Relaxed structures: C2/m Ga2O3(100) on F-43m CuI(100)

2 cells of Ga2O3(100) on 2 of CuI(100), with [010] along [001]; the film is strained by +3.1% and −1.6% in the plane and −0.8% along its normal. The learned potential PET-MAD placed the film on the substrate, for up to three pairs of terminations. DFT then relaxed up to 6 Å on each side of the interface, with the rest of the substrate held and the rest of the film rigid, and the same atoms of each slab alone.

The strained slab of C2/m Ga2O3(100) alone (32 Ga and 48 O atoms), relaxed in r2SCAN+rVV10:
80
Lattice="4.2321 4.2321 0 -4.2321 4.2321 0 0 0 35.84" pbc="T T F"
O -2.261 2.433 7.088
O -4.075 4.247 7.109
O -0.145 4.549 7.089
O -1.959 6.363 7.109
Ga -2.108 4.396 7.36
Ga 0.008 6.512 7.36
Ga -1.056 1.227 7.906
Ga 1.061 3.343 7.906
O -0.006 2.293 8.985
O 2.11 4.41 8.985
O -2.088 4.377 9.246
O 0.028 6.493 9.246
Ga -3.172 3.346 10.282
Ga -1.056 5.462 10.282
Ga 0.072 2.216 10.929
Ga 2.188 4.332 10.929
O -0.116 0.289 11.061
O -1.992 2.162 11.125
O 2 2.405 11.061
O 0.123 4.278 11.125
O -0.057 2.355 12.93
O 2.059 4.471 12.93
O -1.985 4.253 13.018
O 0.131 6.369 13.018
Ga -2.164 2.313 13.098
Ga -0.048 4.429 13.098
Ga 1.09 1.193 13.864
Ga 3.206 3.309 13.864
O -0.003 0.17 14.924
O 2.114 2.286 14.924
O -2.056 2.22 15.019
O 0.06 4.336 15.019
Ga -1.03 3.31 16.079
Ga 1.085 5.427 16.079
Ga -4.127 4.306 16.845
Ga -2.01 6.423 16.845
O -2.189 4.484 16.925
O -0.073 6.6 16.925
O 0.118 2.151 17.012
O 2.234 4.267 17.012
O -0.053 0.234 18.825
O 2.063 2.35 18.825
O -1.981 2.133 18.913
O 0.135 4.249 18.913
Ga -0.043 2.309 18.992
Ga 2.073 4.425 18.992
Ga -3.138 3.305 19.759
Ga -1.022 5.421 19.759
O -2.114 4.398 20.819
O 0.002 6.514 20.819
O 0.065 2.216 20.913
O 2.181 4.332 20.913
Ga -1.026 1.19 21.973
Ga 1.09 3.306 21.973
Ga -2.006 4.302 22.74
Ga 0.11 6.418 22.74
O -2.184 2.363 22.819
O -0.068 4.479 22.819
O -4.11 4.262 22.906
O -1.994 6.378 22.906
O -2.176 4.451 24.711
O -0.06 6.567 24.711
O 0.177 2.095 24.779
O 2.293 4.211 24.779
Ga -0.012 0.168 24.917
Ga 2.104 2.284 24.917
Ga -0.996 3.271 25.56
Ga 1.12 5.387 25.56
O -2.083 2.242 26.595
O 0.033 4.358 26.595
O 0.074 0.089 26.862
O 2.19 2.205 26.862
Ga 1.124 1.154 27.942
Ga 3.24 3.27 27.942
Ga -2.058 2.22 28.484
Ga 0.058 4.336 28.484
O -0.089 2.368 28.742
O 2.027 4.484 28.742
O -1.902 4.183 28.768
O 0.214 6.299 28.768

The interface (14 Cu, 32 Ga, 14 I and 48 O atoms), relaxed in r2SCAN+rVV10:
108
Lattice="4.2321 4.2321 0 -4.2321 4.2321 0 0 0 60.48" pbc="T T F"
I -0.016 2.108 7.136
Cu -0.004 0.801 9.239
Cu -0.004 3.424 9.234
I -2.119 4.234 10.456
I 2.111 4.23 10.456
Cu -2.106 6.347 11.962
Cu 2.11 6.347 11.958
I 0 2.116 13.462
I 0 6.348 13.462
Cu 0 0 14.958
Cu 0 4.232 14.958
I -2.116 4.232 16.454
I 2.116 4.232 16.454
Cu -2.116 2.116 17.95
Cu 2.116 2.116 17.95
I 0 2.116 19.447
I 0 6.348 19.447
Cu 0 0 20.943
Cu 0 4.232 20.943
I -2.116 4.232 22.439
I 2.116 4.232 22.439
Cu 2.114 2.125 23.942
Cu 2.116 6.344 23.937
I -0.007 2.103 25.443
I 0.002 6.333 25.44
Cu -3.438 4.194 26.656
Cu -0.812 4.198 26.651
I -2.123 4.388 28.733
O 3.509 4.769 31.65
O 1.392 2.656 31.655
O -0.417 4.469 31.692
O 1.695 6.579 31.69
Ga -0.57 2.499 31.922
Ga 1.547 4.616 31.929
Ga -1.636 5.684 32.474
Ga 0.481 7.798 32.471
O -2.704 4.634 33.551
O -0.588 6.752 33.553
O -0.549 2.481 33.811
O 1.569 4.597 33.815
Ga 0.479 3.569 34.847
Ga 2.597 5.686 34.848
Ga -2.624 4.556 35.493
Ga -0.508 6.672 35.494
O -0.696 4.745 35.626
O 1.42 6.861 35.627
O 1.66 2.386 35.692
O 3.776 4.503 35.693
O -2.753 4.695 37.495
O -0.637 6.811 37.495
O -0.449 2.361 37.583
O 1.667 4.477 37.583
Ga 1.488 2.537 37.663
Ga 3.604 4.653 37.663
Ga -1.606 3.533 38.43
Ga 0.51 5.649 38.43
O -0.583 4.626 39.489
O 1.533 6.742 39.489
O 1.596 2.444 39.584
O 3.712 4.56 39.584
Ga 0.505 1.418 40.644
Ga 2.622 3.534 40.644
Ga -0.475 4.53 41.41
Ga 1.642 6.646 41.41
O -0.653 2.591 41.49
O 1.463 4.708 41.49
O -2.578 4.49 41.577
O -0.462 6.607 41.577
O -0.633 4.691 43.39
O 1.483 6.807 43.39
O 1.671 2.357 43.478
O 3.787 4.473 43.478
Ga -2.74 4.649 43.557
Ga -0.623 6.765 43.557
Ga 0.514 3.529 44.324
Ga 2.63 5.645 44.324
O -0.578 2.506 45.384
O 1.538 4.622 45.384
O -2.632 4.556 45.478
O -0.516 6.672 45.478
Ga -1.606 5.646 46.539
Ga 0.51 7.762 46.539
Ga -0.47 2.41 47.305
Ga 1.646 4.526 47.305
O 1.468 2.587 47.385
O 3.584 4.703 47.385
O -0.458 4.486 47.472
O 1.658 6.602 47.472
O -0.64 2.559 49.276
O -2.519 4.435 49.344
O 1.476 4.675 49.276
O -0.403 6.551 49.344
Ga -0.592 4.625 49.482
Ga 1.524 6.741 49.482
Ga 0.54 1.379 50.125
Ga 2.656 3.495 50.125
O 1.569 2.466 51.161
O 3.685 4.582 51.161
O -0.507 4.545 51.427
O 1.61 6.661 51.427
Ga -1.572 3.494 52.507
Ga 0.544 5.61 52.507
Ga 1.594 2.443 53.05
Ga 3.71 4.56 53.05
O -0.366 2.291 53.334
O 1.75 4.407 53.334
O -2.786 4.708 53.308
O -0.67 6.824 53.308
